Relaxed structures from a DFT study of an As dangling bond (backed by two Ga and one In) near the interface of Al2O3 on In0.5Ga0.5As(110)

They can include metastable forms and reference structures, such as a clean host or a free molecule. Learned potentials proposed many of the starting structures, and made any amorphous part.

A periodic cell (Al60As54Ga30H3In24O90, net moment 1 μB), relaxed in HSE06:
261
Lattice="11.849 0 0 0 12.4576 0 0.4713 -0.3127 30.4117" pbc="T T T"
As 1.68 4.137 0.145
As 1.655 8.25 0.186
As 7.369 8.269 0.191
As 1.665 -0.003 0.311
As 7.834 4.108 0.444
Ga 3.116 6.204 0.49
Ga 9.052 1.826 0.693
Ga 8.897 6.449 0.666
Ga 8.91 10.08 0.735
As 7.675 12.265 0.696
Ga 2.766 10.313 0.828
Ga 2.802 2.112 0.875
In 0.233 4.137 2.336
In 0.269 8.246 2.407
In 6.138 4.168 2.498
In 6.075 8.22 2.471
In 0.21 12.374 2.496
As 10.511 2.024 2.636
As 4.508 2.105 2.632
As 4.463 6.17 2.58
As 10.457 6.21 2.552
As 4.451 10.282 2.611
As 10.451 10.293 2.631
In 5.933 12.4 2.639
As 1.706 4.117 4.559
As 7.686 4.115 4.617
Ga 3.131 6.162 4.642
Ga 9.061 6.194 4.632
As 1.743 8.238 4.592
As 7.655 8.248 4.583
As 1.755 12.406 4.627
As 7.674 12.409 4.628
Ga 9.044 2.039 4.652
Ga 3.094 2.059 4.688
Ga 3.097 10.314 4.682
Ga 9.032 10.311 4.657
In 0.148 -0.045 6.692
In 6.067 -0.038 6.72
As 4.472 2.039 6.748
As 10.4 2.025 6.723
In 0.143 4.104 6.664
In 6.084 4.107 6.703
As 4.474 6.17 6.713
As 10.399 6.177 6.715
In 6.079 8.239 6.684
In 0.141 8.251 6.662
As 4.493 10.325 6.711
As 10.402 10.335 6.709
As 1.73 -0.048 8.779
As 7.659 -0.041 8.801
Ga 3.088 2.038 8.818
Ga 9.032 2.03 8.8
As 1.713 4.105 8.771
As 7.663 4.101 8.796
Ga 3.087 6.18 8.763
Ga 9.036 6.177 8.798
As 1.722 8.259 8.75
As 7.669 8.251 8.769
Ga 3.1 10.331 8.757
Ga 9.026 10.337 8.768
As 4.473 6.171 10.807
In 6.068 8.239 10.844
In 11.986 8.265 10.843
As 4.497 10.328 10.786
As 10.375 10.338 10.834
In 6.051 -0.028 10.886
In 11.987 -0.046 10.864
As 4.45 2.031 10.899
As 10.384 2.03 10.882
In 6.061 4.096 10.876
In 11.993 4.093 10.879
As 10.399 6.174 10.881
Ga 8.925 10.359 12.845
As 1.758 -0.081 12.93
Ga 8.99 2.036 12.95
As 1.771 4.098 12.945
Ga 3.119 6.181 12.862
Ga 9.009 6.176 12.949
As 7.621 8.234 12.949
As 1.763 8.265 12.892
Ga 3.169 10.331 12.854
As 7.593 -0.007 12.996
Ga 3.12 2.006 13.012
As 7.613 4.115 12.99
In 11.858 -0.105 14.878
In 11.956 8.332 14.926
As 10.277 10.298 14.857
As 4.594 10.397 14.864
As 10.465 2.06 14.952
In 12.048 4.113 15.03
As 4.386 6.17 14.976
As 10.441 6.182 14.992
In 6.012 8.219 15.038
In 6.001 4.091 15.089
As 4.459 2.002 15.151
In 6.243 0.003 15.297
Ga 2.616 6.456 16.693
Ga 3.037 10.313 16.728
As 1.627 -0.088 16.918
Ga 8.933 10.281 16.929
Ga 2.805 2.037 17.025
As 7.897 3.875 16.955
Ga 9.016 6.054 17.004
As 1.389 8.494 17.132
Ga 9.543 1.836 17.249
As 7.573 8.091 17.172
As 1.486 4.258 17.323
As 7.819 0.004 17.43
H 3.995 10.427 17.988
H 7.118 3.997 18.246
O 3.58 6.63 18.337
O 10.323 9.977 18.3
O 10.771 2.796 18.446
O 3.388 1.45 18.906
O 9.954 5.534 18.855
O 10.456 0.456 19.068
Al 11.304 4.407 19.075
O 4.973 4.054 19.151
Al 10.974 11.326 19.224
Al 2.09 0.134 19.291
Al 3.785 5.276 19.413
Al 3.852 7.84 19.582
Al 7.028 8.437 19.625
O 5.152 9.019 19.587
Al 9.726 9.093 19.734
O 8.036 9.865 19.696
O 0.786 11.167 19.733
O 8.748 7.65 19.879
Al 11.146 1.8 19.958
Al 4.009 2.675 20.004
O 6.257 11.56 20.076
O 2.769 4.078 20.241
O 1.092 1.352 20.274
Al 8.987 6.017 20.257
Al 4.846 10.606 20.338
O 3.19 11.267 20.25
O 5.924 2.291 20.431
Al 6.225 4.007 20.413
O 0.71 5.701 20.428
O 2.286 8.357 20.351
O 7.335 5.373 20.543
O 4.512 6.494 20.528
Al 1.876 10.097 20.538
O 10.923 3.593 20.727
O 11.273 8.525 20.676
Al 6.303 0.666 20.775
O 10.058 10.718 20.777
Al 8.084 11.187 20.778
Al 0.779 7.387 20.911
O 8.032 0.511 21.127
O 6.682 7.938 21.398
Al 1.649 4.61 21.5
Al 5.922 6.314 21.614
O 10.656 1.192 21.702
O 3.53 2.134 21.684
Al 1.837 1.779 21.801
O 5.43 4.497 21.927
O 9.818 5.917 21.875
Al 11.17 9.931 21.982
O 5.224 0.403 22.087
O 4.964 10.179 22.112
Al 9.001 1.397 22.244
Al 10.206 4.184 22.242
O 1.178 9.948 22.155
O 7.741 10.472 22.407
O 1.122 3.196 22.525
O 8.734 3.13 22.616
Al 6.438 9.245 22.556
O 2.608 5.43 22.729
O 0.558 7.072 22.721
O 1.397 0.497 22.968
Al 4.804 1.96 23.004
Al 10.62 7.137 23.009
Al 11.451 0.412 23.068
O 5.179 6.583 23.181
O 10.413 8.865 23.191
Al 4.743 11.597 23.248
Al 4.304 5.02 23.345
O 11.029 11.228 23.3
O 8.931 0.424 23.722
O 11.119 4.374 23.727
Al 1.949 9.654 23.721
O 2.875 8.173 23.836
O 6.435 1.957 23.895
Al 1.949 6.611 23.924
Al 7.942 11.376 23.96
Al 7.585 3.287 24.12
O 4.261 3.407 24.051
O 3.186 10.89 24.136
O 4.073 0.725 24.166
O 6.118 8.721 24.186
O 6.244 11.681 24.196
Al 0.452 2.983 24.306
O 11.167 1.547 24.379
Al 4.509 7.639 24.409
Al 2.33 0.556 24.491
O 10.111 6.697 24.628
Al 10.707 10.028 24.602
O 6.921 4.739 24.667
O 3.578 6.018 24.914
O 0.683 9.675 24.917
O 2.048 2.229 24.965
O 8.856 10.265 24.959
Al 9.491 1.268 25.24
Al 5.995 0.661 25.276
Al 11.222 5.325 25.268
O 8.807 2.905 25.358
O 0.89 6.39 25.397
Al 3.679 2.78 25.583
O 12.08 3.833 25.862
Al 6.538 8.491 25.903
O 2.035 -0.208 26.043
O 7.71 0.457 25.962
Al 3.304 11.021 25.975
O 7.512 6.998 26.077
O 4.806 8.16 26.128
Al 9.261 7.019 26.16
O 5.004 1.796 26.339
Al 6.838 5.295 26.296
O 4.912 11.45 26.302
O 10.762 10.303 26.376
Al 3.764 5.603 26.645
O 2.977 3.978 26.742
O 10.184 5.635 26.762
O 2.507 9.701 26.823
Al 0.642 9.936 26.773
Al 8.971 10.085 26.782
O 10.077 1.409 26.886
O 7.123 9.805 26.917
O 5.355 5.426 27.073
Al 1.165 6.81 27.146
Al 8.97 3.037 27.161
Al 1.307 3.659 27.26
O 9.437 8.359 27.285
O 2.883 6.955 27.434
O 7.715 4.292 27.495
Al 3.722 8.558 27.516
O 12.136 8.268 27.591
Al 7.906 0.325 27.731
Al 5.741 10.721 27.681
Al 1.744 0.314 27.823
O 0.925 1.968 27.83
O 0.728 5.262 27.952
O 0.492 11.447 27.96
O 9.068 11.455 27.964
Al 4.949 1.202 28.081
O 3.38 0.552 28.237
O 6.262 -0.134 28.279
Al 11.067 1.844 28.256
O 8.029 1.974 28.272
O 10.389 3.496 28.319
Al 10.842 5.198 28.349
O 4.728 9.57 28.476
Al 10.647 8.248 28.626
Al 10.714 11.468 28.774
Al 6.948 3.297 28.87
O 5.425 2.551 29.035
O 10.502 6.595 29.348
O 10.689 0.684 29.505
O 10.566 9.809 29.491
H 4.66 5.903 29.751

A periodic cell (Al60As54Ga30H3In24O90, charge +1), relaxed in HSE06:
261
Lattice="11.849 0 0 0 12.4576 0 0.4713 -0.3127 30.4117" pbc="T T T"
As 1.735 4.068 0.188
As 7.407 8.262 0.228
As 1.758 8.177 0.268
As 1.734 12.387 0.337
As 7.558 12.249 0.438
As 7.863 4.061 0.454
Ga 3.19 6.087 0.509
Ga 9.033 1.68 0.715
Ga 8.901 6.405 0.665
Ga 8.874 10.164 0.736
Ga 2.859 10.256 0.838
Ga 2.874 2.038 0.898
In 0.262 4.09 2.348
In 0.279 8.215 2.413
In 6.18 4.12 2.481
In 6.107 8.198 2.476
In 0.25 12.332 2.497
As 10.536 1.986 2.635
As 4.508 6.145 2.617
As 10.484 6.174 2.555
As 4.531 10.296 2.646
As 10.477 10.271 2.621
In 6.11 12.366 2.562
As 4.585 2.04 2.66
Ga 9.089 1.995 4.65
As 1.738 4.083 4.577
As 7.715 4.089 4.626
Ga 3.152 6.123 4.645
Ga 9.097 6.156 4.625
As 1.772 8.225 4.608
As 7.693 8.227 4.599
Ga 9.076 10.285 4.644
As 1.787 12.392 4.649
Ga 3.15 2.022 4.685
Ga 3.136 10.293 4.67
As 7.712 12.385 4.666
In 0.171 -0.049 6.698
In 6.099 -0.047 6.724
As 10.421 2.03 6.746
In 0.176 4.095 6.674
In 6.115 4.098 6.701
As 4.495 6.171 6.725
As 10.422 6.176 6.722
In 0.166 8.245 6.665
In 6.106 8.232 6.678
As 4.516 10.326 6.724
As 10.424 10.335 6.724
As 4.501 2.037 6.769
As 1.743 -0.045 8.797
As 7.671 -0.041 8.829
Ga 3.11 2.031 8.828
Ga 9.047 2.025 8.813
As 1.728 4.105 8.791
As 7.673 4.104 8.811
Ga 3.106 6.171 8.768
Ga 9.054 6.169 8.799
As 1.735 8.259 8.766
As 7.681 8.251 8.78
Ga 3.112 10.325 8.755
Ga 9.038 10.331 8.769
As 4.479 6.18 10.818
In 6.074 8.244 10.849
In 11.989 8.271 10.849
As 4.5 10.339 10.793
As 10.38 10.351 10.842
In 6.056 -0.024 10.9
In 11.992 -0.034 10.873
As 4.457 2.042 10.917
As 10.385 2.043 10.905
In 6.072 4.101 10.89
In 12 4.101 10.893
As 10.4 6.185 10.889
Ga 8.92 10.362 12.847
As 1.758 -0.07 12.938
Ga 3.119 6.184 12.872
As 1.759 8.272 12.9
Ga 3.161 10.336 12.855
As 7.592 0 13.015
Ga 3.119 2.019 13.026
Ga 8.99 2.041 12.98
As 1.762 4.109 12.96
As 7.611 4.122 13.006
Ga 9.006 6.178 12.959
As 7.619 8.243 12.955
In 11.852 -0.098 14.883
In 11.936 8.333 14.923
As 10.267 10.308 14.86
As 4.577 10.403 14.865
As 10.453 2.061 14.989
In 12.034 4.117 15.047
As 4.383 6.182 14.982
As 10.423 6.188 15
In 6.008 8.229 15.046
In 6.011 4.107 15.118
As 4.454 2.026 15.156
In 6.215 0.013 15.3
Ga 2.606 6.47 16.697
Ga 3.012 10.315 16.724
As 1.63 -0.07 16.906
Ga 8.907 10.284 16.931
Ga 2.795 2.062 17.027
As 7.903 3.858 16.976
Ga 8.999 6.049 17.024
As 1.364 8.504 17.125
As 7.556 8.096 17.18
Ga 9.586 1.783 17.323
As 1.479 4.279 17.322
As 7.791 0.001 17.423
H 3.969 10.411 17.98
H 7.095 4.017 18.246
O 3.566 6.657 18.339
O 10.302 10.004 18.293
O 10.787 2.836 18.459
O 3.376 1.472 18.887
O 9.944 5.557 18.862
O 10.458 0.5 19.014
O 4.958 4.082 19.142
Al 11.311 4.452 19.103
Al 10.953 11.355 19.217
Al 2.081 0.152 19.284
Al 3.775 5.304 19.418
Al 3.838 7.867 19.587
Al 7.008 8.463 19.637
O 5.135 9.051 19.603
Al 9.71 9.115 19.729
O 8.022 9.888 19.699
O 0.769 11.195 19.713
O 8.727 7.673 19.873
Al 11.151 1.831 19.962
Al 3.997 2.698 19.989
O 6.242 11.582 20.08
O 2.754 4.101 20.232
O 3.173 11.285 20.244
O 1.086 1.372 20.263
Al 8.97 6.042 20.262
O 2.263 8.376 20.338
O 5.914 2.31 20.408
Al 6.212 4.028 20.405
O 0.683 5.714 20.414
Al 4.832 10.634 20.37
O 7.32 5.395 20.544
O 4.501 6.521 20.529
Al 1.853 10.117 20.524
O 10.929 3.613 20.738
O 11.252 8.546 20.662
Al 6.298 0.691 20.771
O 10.046 10.752 20.767
Al 8.063 11.205 20.788
Al 0.756 7.405 20.905
O 8.028 0.533 21.113
O 6.668 7.96 21.406
Al 1.633 4.623 21.496
Al 5.91 6.331 21.617
O 10.644 1.192 21.679
O 3.524 2.142 21.66
Al 1.832 1.788 21.796
O 5.411 4.512 21.918
O 9.804 5.937 21.874
Al 11.147 9.946 21.978
O 5.242 0.427 22.098
O 1.152 9.96 22.137
O 4.958 10.214 22.14
Al 8.994 1.414 22.241
Al 10.201 4.207 22.242
O 7.722 10.493 22.416
O 1.121 3.205 22.521
O 8.736 3.151 22.606
Al 6.422 9.261 22.571
O 2.592 5.451 22.717
O 0.544 7.088 22.714
O 1.377 0.5 22.945
Al 4.79 1.984 22.989
Al 10.606 7.148 23.017
Al 11.435 0.418 23.056
O 5.169 6.593 23.184
O 10.391 8.875 23.182
Al 4.285 5.034 23.339
O 11.012 11.235 23.301
Al 4.743 11.637 23.283
O 8.919 0.441 23.717
O 11.12 4.394 23.717
Al 1.926 9.66 23.698
O 2.867 8.187 23.832
O 6.445 2.009 23.879
Al 1.937 6.624 23.925
O 4.243 3.418 24.037
Al 7.941 11.39 23.968
O 4.047 0.753 24.139
Al 7.608 3.331 24.11
O 3.136 10.923 24.11
O 6.103 8.735 24.199
O 6.25 11.741 24.233
Al 0.443 2.984 24.296
O 11.15 1.56 24.358
Al 4.498 7.645 24.415
Al 2.317 0.531 24.466
O 10.101 6.706 24.635
Al 10.697 10.028 24.602
O 6.926 4.767 24.666
O 3.56 6.022 24.908
O 0.672 9.667 24.906
O 2.026 2.209 24.957
O 8.849 10.275 24.963
Al 6.095 0.771 25.246
Al 9.484 1.281 25.249
Al 11.215 5.332 25.266
O 8.812 2.928 25.355
O 0.882 6.396 25.401
Al 3.661 2.757 25.556
O 12.07 3.836 25.849
Al 6.525 8.487 25.914
O 2.004 -0.224 26.021
O 7.752 0.504 25.977
Al 3.243 10.973 25.956
O 7.503 6.996 26.09
O 4.8 8.128 26.139
Al 9.251 7.014 26.172
O 5.006 1.783 26.311
Al 6.833 5.293 26.307
O 4.847 11.288 26.293
O 10.757 10.262 26.378
Al 3.757 5.59 26.635
O 2.971 3.961 26.721
O 10.187 5.636 26.768
O 2.473 9.654 26.826
Al 0.626 9.902 26.779
Al 8.961 10.071 26.784
O 10.102 1.447 26.881
O 7.117 9.789 26.937
O 5.343 5.401 27.072
Al 8.973 3.034 27.166
Al 1.3 3.646 27.231
Al 1.161 6.793 27.154
O 9.423 8.346 27.304
O 2.878 6.931 27.449
O 7.712 4.288 27.506
Al 3.716 8.538 27.52
O 12.128 8.242 27.624
Al 5.701 10.68 27.683
Al 1.723 0.319 27.767
Al 7.884 0.305 27.772
O 0.917 1.973 27.832
O 9.088 11.462 27.919
O 0.733 5.237 27.96
O 0.496 11.436 27.957
Al 4.926 1.197 28.055
O 6.206 -0.14 28.196
O 3.345 0.571 28.217
Al 11.061 1.849 28.276
O 8.03 1.966 28.271
O 10.381 3.499 28.347
Al 10.845 5.191 28.352
O 4.713 9.522 28.523
Al 10.627 8.239 28.644
Al 10.714 11.457 28.76
Al 6.948 3.278 28.875
O 5.42 2.532 29.027
O 10.505 6.579 29.367
O 10.715 0.662 29.51
O 10.564 9.807 29.494
H 4.729 5.821 29.772
